Relaxed structures from a DFT study of Ni3C (R-3c)

They can include metastable forms and reference structures, such as a clean host or a free molecule. Learned potentials proposed many of the starting structures, and made any amorphous part.

A crystal (Ni3C), relaxed in rev-vdW-DF2:
{"group": "R-3c", "cell": {"a": 4.575, "c": 12.902}, "sites": [["C", "6b", 0, 0, 0], ["Ni", "18e", 0, 0.3272, 0.75]]}
